Relaxed structures from a DFT study of the 180° domain wall on (11-20) in wurtzite Zn0.750Ca0.250O

They can include metastable forms and reference structures, such as a clean host or a free molecule. Learned potentials proposed many of the starting structures, and made any amorphous part.

The alloy with the wall at one place (30 Ca, 120 O and 90 Zn atoms), relaxed in r2SCAN+rVV10:
240
Lattice="10.4347 0 0 0 11.6647 0 -0.0423 2.8455 25.3507" pbc="T T T"
O 0.142 10.806 0.729
O 2.809 3.287 0.847
O 0.091 5.083 0.77
Zn 7.57 5.141 0.84
Zn 10.089 8.893 0.825
Ca 7.759 11.075 0.825
O 7.764 3.157 0.87
Zn 9.911 3.236 0.936
Ca 5.133 3.332 0.91
Zn 2.125 5.115 0.95
O 5.561 5.5 0.909
O 2.822 9.072 0.876
Zn 2.185 10.891 0.861
Zn 4.842 9.033 0.956
O 8.113 8.953 1.077
O 5.458 10.849 1.086
O 0.293 7.865 2.347
Zn 2.262 7.994 2.44
O 2.571 0.371 2.464
Zn 2.251 2.4 2.486
O 8.218 5.823 2.524
Zn 10.161 5.994 2.518
Zn 4.663 6.094 2.485
Zn 4.631 11.888 2.502
Ca 10.404 0.461 2.573
O 0.287 2.648 2.599
O 2.7 6.034 2.627
O 5.064 8.018 2.593
O 8.215 0.473 2.65
O 5.461 1.981 2.662
Zn 7.454 2.218 2.65
Ca 7.299 7.83 2.72
O 5.543 4.881 3.774
Zn 4.813 3.087 4.125
Zn 7.51 4.981 4.116
O 2.541 9.063 4.139
O 2.831 3.18 4.204
Zn 4.569 9.062 4.173
O 4.972 10.971 4.203
O 8.089 3.148 4.28
Zn 10.063 3.292 4.33
Zn 2.153 5.045 4.286
O 0.175 5.222 4.325
Ca 10.25 8.991 4.255
Zn 2.321 11.068 4.267
Ca 7.247 11.063 4.301
O 8.049 9.018 4.402
O 0.348 11.114 4.49
O 5.381 8.047 5.634
Ca 5.081 5.877 5.675
O 5.43 2.316 5.812
O 7.831 6.059 5.828
Zn 4.748 12.12 5.819
Zn 2.206 2.294 5.875
Zn 7.435 8.037 5.917
O 2.801 12.096 5.873
O 0.232 2.311 5.951
Zn 7.422 2.318 5.956
O 2.857 5.752 5.972
Zn 9.866 6.063 5.983
Ca 2.244 7.852 6.035
Zn 10.031 12.076 5.981
O 8.096 12.16 6.004
O 0.025 7.92 6.207
O 5.578 11.172 7.264
Zn 4.763 3.227 7.442
O 8.1 3.252 7.539
Ca 5.108 9.09 7.536
Zn 7.559 11.097 7.521
O 2.761 3.147 7.61
Zn 10.057 3.172 7.64
Zn 2.058 4.996 7.593
O 5.555 4.999 7.593
O 0.092 5.093 7.583
Zn 7.497 5.115 7.638
O 7.774 9.036 7.647
Zn 9.809 9.01 7.704
Ca 2.061 11.001 7.687
O 10.26 10.97 7.68
O 2.877 8.945 7.821
O 5.396 2.389 9.017
Zn 7.378 2.418 9.146
Ca 4.58 6.142 9.176
O 8.151 6.087 9.206
Ca 5.101 11.972 9.236
O 7.809 12.134 9.184
O 0.206 2.204 9.275
Zn 2.27 2.181 9.271
O 2.288 6.082 9.287
Zn 10.24 6.128 9.266
Zn 7.489 7.897 9.333
O 0.015 8.108 9.345
Zn 2.057 8.066 9.329
Zn 9.874 12.061 9.29
O 5.498 8.067 9.399
O 2.846 12.017 9.465
O 7.421 3.37 10.846
Zn 8.182 5.128 10.944
Zn 0.371 3.21 11.008
O 2.412 3.213 10.988
Ca 5.088 3.252 10.974
O 10.231 5.083 11.009
O 2.176 9.062 11.041
Ca 7.795 10.83 10.975
O 10.059 11.003 10.957
Zn 2.601 5.217 11.109
O 7.491 8.671 11.127
Zn 5.426 8.899 11.118
Zn 0.143 9.111 11.07
O 5.021 10.799 11.131
Zn 2.941 10.878 11.068
O 4.573 5.33 11.155
Ca 8.2 2.34 12.621
Zn 0.309 11.834 12.606
O 4.639 1.967 12.686
Zn 2.671 2.099 12.672
O 0.02 2.191 12.68
O 7.803 5.92 12.713
Zn 0.14 6.088 12.704
Zn 8.203 7.869 12.72
O 10.164 8.043 12.7
Zn 2.671 8.088 12.695
O 4.604 8.261 12.714
O 2.291 11.806 12.681
Zn 5.34 11.862 12.744
O 7.285 12.056 12.672
O 2.126 6.171 12.761
Ca 5.564 6.29 12.813
O 9.985 10.824 14.123
O 7.256 8.692 14.216
O 2.362 3.193 14.334
Zn 2.77 5.165 14.345
Zn 0.303 9.03 14.343
Zn 0.37 3.249 14.378
O 10.127 5.122 14.388
Zn 5.288 8.993 14.354
O 2.284 9.08 14.417
Ca 7.748 10.841 14.367
Zn 2.927 10.981 14.366
Ca 5.217 3.062 14.49
O 7.436 3.19 14.499
Zn 8.135 4.999 14.457
O 4.705 5.168 14.47
O 4.998 10.961 14.523
O 2.192 12.037 15.834
O 4.807 7.879 15.882
Zn 2.776 2.212 16.047
O 9.971 2.475 15.986
Zn 0.269 6.088 16.029
O 2.22 6.066 16.024
Zn 2.802 7.936 15.959
O 10.254 8.038 16.011
Ca -0.02 11.982 15.958
Zn 7.995 2.311 16.132
O 7.354 5.822 16.069
Zn 5.373 5.994 16.066
Ca 8.059 7.884 16.086
Zn 5.504 11.933 16.23
O 7.606 12.003 16.268
O 4.754 2.069 16.392
O 2.077 3.355 17.458
Zn 0.127 3.332 17.632
O 4.793 5.118 17.729
Zn 2.81 5.167 17.672
O 9.993 5.232 17.685
O 2.266 8.671 17.717
Ca 2.584 10.869 17.688
O 4.789 10.949 17.703
O 7.459 3.207 17.803
Zn 5.458 3.257 17.792
Zn 8.008 5.089 17.764
Zn 0.273 8.836 17.773
Ca 5.357 8.871 17.753
O 7.605 9.069 17.933
O 10.271 10.81 17.899
Zn 8.186 10.943 17.867
O 10.206 2.208 19.334
O 7.577 12.065 19.32
Zn 8.151 2.253 19.38
Ca 2.578 2.473 19.419
Zn 5.371 5.915 19.437
Zn 0.228 5.993 19.389
O 7.382 6.081 19.368
Zn 2.736 7.806 19.419
O 4.775 2.587 19.453
O 2.21 5.871 19.477
O 4.678 7.708 19.454
Zn 8.144 7.927 19.467
O 10.144 7.934 19.458
Zn 0.315 11.924 19.499
Ca 5.321 12.133 19.465
O 2.307 11.959 19.593
O 9.9 4.978 20.869
O 7.458 3.178 21.009
Zn 7.941 5.089 20.986
Zn 0.298 9.013 21.043
O 2.29 9 20.956
Zn 0.087 3.146 21.097
Zn 5.457 3.241 21.128
O 7.593 8.764 21.138
Ca 8.109 10.921 21.09
O 10.308 10.951 21.14
Zn 2.853 5.089 21.242
O 4.87 5.143 21.202
Ca 5.363 8.77 21.209
Zn 2.8 10.92 21.166
O 4.794 10.878 21.227
O 2.023 3.305 21.368
O 4.644 13.739 22.478
Zn 5.336 11.941 22.745
O 7.295 12.139 22.716
Zn 2.691 13.804 22.743
Zn 8.006 13.942 22.695
Ca 10.367 5.883 22.84
O 7.634 6.014 22.765
Zn 8.195 7.949 22.786
O 10.244 8.136 22.789
Zn 0.265 11.91 22.834
O 10.037 13.826 22.77
O 2.134 5.863 22.878
Zn 5.545 6.032 22.857
Ca 2.578 7.997 22.939
O 2.257 11.868 22.877
O 4.801 7.838 23.089
O 7.301 3.217 24.223
Ca 5.057 2.973 24.445
Zn 0.251 3.054 24.423
O 4.817 5.11 24.372
O 7.499 8.738 24.393
O 10.014 10.934 24.368
O 2.374 3.097 24.517
Zn 7.9 5.005 24.485
Zn 2.822 5.075 24.496
Zn 5.413 8.997 24.47
Zn 0.145 9.1 24.513
Ca 7.727 10.918 24.488
Zn 2.852 10.957 24.51
O 5.011 10.967 24.494
O 9.924 4.826 24.767
O 2.177 9.175 24.758

The alloy with the wall at one place (30 Ca, 120 O and 90 Zn atoms), relaxed in r2SCAN+rVV10:
240
Lattice="10.4347 0 0 0 11.6647 0 -0.0423 2.8455 25.3507" pbc="T T T"
O 0.153 10.802 0.728
O 0.099 5.085 0.775
Zn 7.573 5.142 0.848
Zn 10.099 8.889 0.829
Ca 7.775 11.07 0.816
O 7.768 3.16 0.873
Zn 9.919 3.239 0.938
O 2.816 3.291 0.858
Ca 5.138 3.333 0.933
O 5.562 5.502 0.916
O 2.833 9.073 0.88
Zn 2.196 10.891 0.863
Zn 2.133 5.119 0.955
Zn 4.852 9.033 0.962
O 8.122 8.949 1.083
O 5.472 10.849 1.099
O 0.308 7.861 2.347
Zn 2.276 7.997 2.448
O 2.586 0.372 2.465
Zn 2.263 2.402 2.499
O 8.222 5.821 2.53
Zn 10.164 5.994 2.524
Zn 4.668 6.093 2.495
Zn 4.643 11.887 2.515
O 8.231 0.477 2.632
Ca 10.418 0.463 2.565
Zn 7.461 2.217 2.644
O 0.3 2.648 2.596
O 2.706 6.035 2.634
O 5.065 8.019 2.603
O 5.468 1.981 2.688
Ca 7.301 7.823 2.72
O 5.547 4.883 3.789
Zn 7.515 4.985 4.127
O 2.552 9.071 4.148
Zn 4.818 3.088 4.151
O 2.838 3.186 4.216
Zn 4.58 9.064 4.188
O 5.001 10.97 4.216
O 8.094 3.147 4.267
Zn 10.067 3.285 4.323
Zn 2.144 5.044 4.289
O 0.17 5.213 4.328
Ca 10.264 8.988 4.251
Zn 2.324 11.077 4.264
Ca 7.272 11.05 4.272
O 8.063 9.006 4.397
O 0.352 11.117 4.485
O 5.391 8.047 5.649
Ca 5.04 5.881 5.681
O 7.856 6.059 5.829
Zn 4.77 12.117 5.821
O 0.251 2.309 5.942
Zn 2.23 2.317 5.905
O 5.417 2.328 5.854
Zn 7.411 2.311 5.927
Zn 7.447 8.028 5.912
O 2.821 12.115 5.856
O 2.826 5.753 5.974
Zn 9.898 6.053 5.999
Zn 10.026 12.078 5.976
O 8.087 12.154 5.982
Ca 2.264 7.862 6.051
O 0.045 7.912 6.191
O 5.557 11.192 7.313
Zn 4.806 3.23 7.519
O 8.084 3.267 7.481
Zn 7.544 11.111 7.512
Zn 10.033 3.197 7.589
O 5.521 5.035 7.603
O 0.123 5.11 7.632
Zn 7.47 5.107 7.601
O 7.79 9.044 7.636
Ca 5.149 9.087 7.562
O 10.285 10.941 7.641
Ca 2.064 10.989 7.629
O 2.791 3.148 7.656
Zn 2.112 5.027 7.652
Zn 9.833 8.998 7.683
O 2.921 8.959 7.829
O 5.521 2.417 9.103
Zn 7.474 2.368 9.132
O 0.12 2.2 9.226
O 8.047 6.113 9.191
Ca 4.89 12.035 9.216
O 7.935 12.099 9.153
Zn 2.083 2.246 9.288
O 2.529 6.063 9.319
Zn 10.051 6.128 9.272
Ca 4.777 6.156 9.318
Zn 2.115 8.03 9.333
O 0.133 8.059 9.286
Zn 9.919 11.987 9.294
Zn 7.496 7.968 9.353
O 5.564 8.193 9.515
O 2.677 12.064 9.459
O 8.171 3.379 10.644
Ca 7.46 10.732 10.822
Ca 4.644 3.179 10.94
Zn 10.127 3.26 10.866
Zn 7.501 5.188 10.883
O 0.122 10.92 10.888
O 2.386 3.231 10.998
O 5.566 5.116 11.032
O 0.048 5.221 11.003
Zn 2.024 5.202 11.048
O 8.22 8.669 11.014
Zn 10.158 8.942 11.023
O 2.658 9.018 10.999
Zn 4.655 9.074 10.994
Zn 2.145 10.968 11
O 5.263 10.908 11.053
O 8.085 11.932 12.449
O 5.467 2.001 12.546
Ca 7.731 2.367 12.547
Zn 2.015 2.117 12.594
O 10.395 2.224 12.639
O 2.742 6.092 12.639
Zn 9.914 6.16 12.648
Zn 2.239 7.979 12.641
Zn 7.425 7.991 12.62
O 5.384 8.289 12.581
O 2.712 11.942 12.64
Zn 4.792 11.891 12.619
Zn 10.031 11.857 12.562
O 7.84 6.028 12.726
O 0.213 7.972 12.672
Ca 5.072 6.169 12.852
O 10.016 10.798 14.212
O 2.255 3.136 14.303
O 7.36 8.836 14.349
O 2.356 9.061 14.343
Ca 7.672 10.966 14.312
Zn 0.192 3.283 14.373
Zn 2.713 5.074 14.363
O 10.038 5.161 14.375
Zn 0.286 9.028 14.357
Zn 5.322 9.043 14.353
Zn 2.831 10.97 14.363
Ca 5.169 2.926 14.501
Zn 8.006 5.03 14.499
O 5.031 11.024 14.453
O 7.394 3.209 14.573
O 4.66 4.996 14.627
O 4.772 7.85 15.789
O 2.161 12.014 15.84
Zn 2.776 7.919 15.92
Zn 2.708 2.203 16.043
O 9.943 2.486 16.017
O 2.19 6.044 15.993
Zn 0.242 6.073 16.019
O 10.324 8.035 16.025
Ca 10.377 11.987 16
O 7.335 5.885 16.122
Zn 5.365 5.978 16.094
Ca 8.133 7.924 16.123
Zn 7.971 2.322 16.181
Zn 5.476 11.908 16.229
O 7.582 12.02 16.287
O 4.684 2.023 16.447
O 2.056 3.362 17.456
Zn 0.109 3.344 17.657
Zn 2.796 5.174 17.663
O 9.976 5.242 17.692
O 2.29 8.653 17.699
Ca 5.344 8.809 17.698
Ca 2.585 10.854 17.692
O 4.788 10.89 17.684
O 7.425 3.229 17.838
Zn 5.422 3.258 17.796
O 4.772 5.125 17.767
Zn 7.989 5.104 17.793
Zn 0.299 8.835 17.795
O 10.258 10.795 17.925
Zn 8.159 10.935 17.874
O 7.583 9.069 17.966
O 10.193 2.208 19.343
O 7.564 12.071 19.324
Zn 8.133 2.257 19.396
Ca 2.579 2.477 19.416
Zn 0.223 5.996 19.397
O 7.377 6.09 19.401
Zn 2.743 7.804 19.42
Ca 5.308 12.115 19.434
O 4.773 2.574 19.47
O 2.205 5.873 19.477
Zn 5.368 5.915 19.466
O 4.683 7.713 19.451
Zn 8.141 7.935 19.488
O 10.144 7.936 19.467
Zn 0.315 11.925 19.505
O 2.31 11.962 19.587
O 9.902 4.977 20.877
O 2.29 9.008 20.947
O 7.456 3.182 21.027
Zn 7.942 5.089 21.005
Zn 0.087 3.144 21.105
Zn 5.455 3.234 21.14
Zn 0.297 9.02 21.05
Ca 8.111 10.935 21.094
O 10.312 10.957 21.149
Zn 2.85 5.087 21.246
O 4.865 5.138 21.221
Ca 5.372 8.788 21.196
O 7.603 8.78 21.158
Zn 2.802 10.929 21.168
O 4.795 10.895 21.225
O 2.023 3.301 21.369
O 4.647 13.745 22.501
Zn 5.341 11.947 22.749
O 7.301 12.142 22.729
Zn 2.697 13.808 22.749
Zn 8.009 13.945 22.708
Ca 10.371 5.886 22.847
O 7.637 6.02 22.777
Zn 8.201 7.954 22.797
O 10.252 8.138 22.794
Zn 0.27 11.912 22.843
O 10.04 13.828 22.779
O 2.139 5.867 22.883
Zn 5.546 6.042 22.866
Ca 2.585 8.002 22.933
O 2.262 11.87 22.882
O 4.808 7.851 23.076
O 7.3 3.225 24.229
Zn 0.261 3.058 24.428
O 4.824 5.125 24.387
O 7.501 8.736 24.403
O 10.019 10.932 24.372
Ca 5.059 2.985 24.463
O 2.381 3.105 24.523
Zn 7.902 5.011 24.492
Zn 2.828 5.086 24.505
Zn 5.415 8.994 24.474
Zn 0.155 9.101 24.518
Ca 7.732 10.913 24.493
Zn 2.863 10.957 24.514
O 5.018 10.968 24.499
O 9.928 4.827 24.772
O 2.188 9.174 24.758

The alloy with the wall at one place (30 Ca, 120 O and 90 Zn atoms), relaxed in r2SCAN+rVV10:
240
Lattice="10.4347 0 0 0 11.6647 0 -0.0423 2.8455 25.3507" pbc="T T T"
O 0.156 10.793 0.728
O 0.099 5.078 0.772
Zn 7.568 5.13 0.849
Zn 10.1 8.882 0.822
Ca 7.767 11.06 0.821
O 7.766 3.149 0.872
Zn 9.916 3.233 0.935
O 2.813 3.28 0.853
Ca 5.134 3.323 0.93
O 5.557 5.493 0.918
O 2.832 9.064 0.878
Zn 2.198 10.884 0.862
Zn 2.134 5.109 0.952
Zn 4.849 9.025 0.968
O 8.122 8.94 1.072
O 5.466 10.843 1.108
O 0.301 7.854 2.343
Zn 2.269 7.992 2.448
O 2.581 0.367 2.465
Zn 2.259 2.399 2.498
O 8.217 5.812 2.529
Zn 10.159 5.987 2.518
Zn 4.662 6.087 2.493
Zn 4.638 11.882 2.526
O 8.226 0.473 2.634
Ca 10.413 0.461 2.557
Zn 7.454 2.212 2.644
O 0.295 2.645 2.595
O 2.7 6.03 2.63
O 5.062 8.013 2.614
O 5.461 1.978 2.693
Ca 7.298 7.816 2.708
O 5.537 4.878 3.792
Zn 7.503 4.983 4.127
O 2.543 9.071 4.144
Zn 4.809 3.083 4.158
O 2.829 3.187 4.215
Ca 10.247 8.986 4.24
Zn 4.572 9.064 4.195
O 4.998 10.969 4.23
O 8.081 3.144 4.268
Zn 10.055 3.282 4.318
Zn 2.133 5.045 4.286
O 0.159 5.209 4.322
Zn 2.308 11.074 4.263
Ca 7.266 11.05 4.275
O 8.044 9.001 4.391
O 0.334 11.115 4.479
Ca 5.016 5.895 5.669
O 5.365 8.064 5.68
O 7.846 6.068 5.82
O 2.805 12.115 5.849
Zn 4.754 12.108 5.841
O 0.234 2.305 5.936
Zn 2.215 2.317 5.901
O 5.398 2.321 5.865
Zn 7.39 2.309 5.923
Zn 7.419 8.037 5.912
O 2.805 5.767 5.966
Zn 9.889 6.058 5.986
Zn 10.004 12.077 5.967
O 8.062 12.15 5.999
Ca 2.249 7.878 6.058
O 0.028 7.918 6.179
O 5.528 11.215 7.363
Zn 4.775 3.231 7.524
O 8.072 3.263 7.475
Zn 7.517 11.122 7.536
Zn 10.025 3.198 7.583
Zn 2.1 5.037 7.646
O 5.51 5.029 7.574
O 0.107 5.113 7.62
Zn 7.458 5.105 7.578
Ca 5.125 9.107 7.598
O 7.769 9.051 7.637
O 10.257 10.947 7.633
Ca 2.046 11.011 7.633
O 2.763 3.154 7.651
Zn 9.819 9.004 7.672
O 2.9 8.982 7.833
Zn 7.438 2.392 9.12
O 5.483 2.482 9.148
O 0.097 2.195 9.22
O 7.996 6.104 9.186
Zn 10.004 6.136 9.249
O 7.881 12.107 9.201
Zn 2.067 2.253 9.297
O 2.566 6.077 9.3
Ca 4.813 6.149 9.304
O 0.143 8.049 9.255
Zn 2.131 8.039 9.347
Zn 7.474 7.968 9.342
Zn 9.879 11.991 9.28
Ca 4.904 12.076 9.28
O 2.689 12.081 9.447
O 5.539 8.21 9.566
O 8.143 3.383 10.641
O 0.13 10.909 10.828
Zn 10.103 3.269 10.851
O 0.033 5.216 10.947
Zn 7.472 5.189 10.909
Ca 7.425 10.706 10.864
O 2.346 3.249 10.994
Ca 4.604 3.235 11
Zn 1.998 5.216 10.991
O 8.212 8.662 10.98
Zn 10.137 8.945 10.968
O 2.695 9.014 11.022
Zn 2.15 10.972 10.966
O 5.533 5.191 11.102
Zn 4.696 9.093 11.078
O 5.228 10.941 11.131
Ca 7.665 2.235 12.448
O 5.456 1.965 12.532
O 8.17 11.817 12.528
Zn 10.091 11.857 12.517
O 10.358 2.251 12.648
O 2.616 6.107 12.64
Zn 9.957 6.096 12.649
O 0.189 7.957 12.613
Zn 7.5 7.951 12.641
O 2.608 11.98 12.62
Zn 1.96 2.214 12.673
O 7.958 6.007 12.703
Zn 2.134 8.033 12.671
O 5.56 8.427 12.715
Zn 4.63 11.903 12.706
Ca 4.84 6.338 12.82
O 0.106 10.798 14.1
O 2.745 3.162 14.199
Zn 2.149 5.011 14.23
O 8.134 8.815 14.236
Zn 10.116 8.907 14.248
Zn 2.118 10.958 14.241
Zn 9.879 3.291 14.321
O 0.089 5.123 14.285
O 2.709 9.053 14.281
Zn 4.732 9.178 14.303
Ca 7.421 10.864 14.28
Ca 5.084 3.005 14.423
Zn 7.417 5.106 14.378
O 7.752 3.172 14.462
O 5.41 5.115 14.461
O 5.178 11.074 14.45
O 4.852 7.898 15.801
O 2.09 12.075 15.846
Zn 2.762 7.902 15.925
Zn 2.711 2.23 15.964
O 2.272 6.024 15.95
Zn 0.26 6.066 16.045
O 10.339 8.008 16.047
Ca 10.272 11.959 15.979
O 9.928 2.452 16.066
Zn 5.402 6.044 16.128
Zn 7.936 2.273 16.212
O 7.434 5.889 16.175
Ca 8.105 7.927 16.203
Zn 5.395 11.947 16.194
O 7.683 11.958 16.223
O 4.754 2.091 16.393
O 2.095 3.354 17.426
Zn 0.153 3.319 17.647
Zn 2.81 5.167 17.644
Ca 2.555 10.893 17.649
O 4.789 5.143 17.741
O 10.035 5.217 17.704
O 2.329 8.669 17.69
Ca 5.291 8.865 17.728
O 4.764 10.954 17.677
O 7.428 3.216 17.835
Zn 5.427 3.273 17.796
Zn 8.049 5.077 17.808
Zn 0.325 8.829 17.796
O 10.262 10.779 17.92
Zn 8.152 10.931 17.873
O 7.533 9.088 18.023
O 10.213 2.2 19.348
O 7.559 12.083 19.305
Zn 8.155 2.258 19.398
Ca 2.573 2.471 19.399
Zn 0.244 5.989 19.411
O 7.4 6.073 19.406
Zn 2.752 7.799 19.422
Ca 5.303 12.131 19.445
O 4.766 2.59 19.463
O 2.226 5.866 19.466
Zn 5.39 5.915 19.456
O 4.691 7.706 19.463
Zn 8.144 7.923 19.503
O 10.151 7.927 19.462
Zn 0.321 11.913 19.5
O 2.314 11.953 19.582
O 9.914 4.971 20.885
O 2.287 8.997 20.944
O 7.464 3.174 21.026
Zn 7.953 5.081 21.017
Zn 0.101 3.137 21.108
Zn 5.462 3.232 21.136
Zn 0.295 9.01 21.052
Ca 8.108 10.927 21.069
O 10.308 10.947 21.143
Zn 2.867 5.079 21.24
O 4.881 5.138 21.214
Ca 5.392 8.772 21.208
O 7.62 8.768 21.175
Zn 2.809 10.914 21.155
O 4.803 10.877 21.219
O 2.038 3.295 21.362
O 4.657 13.733 22.492
Zn 5.346 11.933 22.744
O 7.306 12.128 22.711
Zn 2.704 13.795 22.739
Zn 8.014 13.931 22.705
O 7.643 6.01 22.786
Zn 8.213 7.941 22.812
O 10.263 8.125 22.798
Zn 0.275 11.902 22.834
O 10.046 13.818 22.777
O 2.15 5.856 22.877
Ca 10.382 5.874 22.856
Zn 5.552 6.031 22.869
Ca 2.588 7.995 22.93
O 2.268 11.858 22.872
O 4.811 7.84 23.085
O 7.302 3.206 24.228
Zn 0.265 3.044 24.427
O 4.829 5.107 24.386
O 7.501 8.73 24.409
O 10.028 10.925 24.367
Ca 5.058 2.966 24.461
O 2.386 3.09 24.518
Zn 7.904 4.992 24.495
Zn 2.833 5.072 24.5
Zn 5.416 8.991 24.477
Zn 0.163 9.095 24.517
Ca 7.742 10.905 24.479
Zn 2.865 10.951 24.509
O 5.021 10.964 24.5
O 9.93 4.812 24.777
O 2.195 9.166 24.756
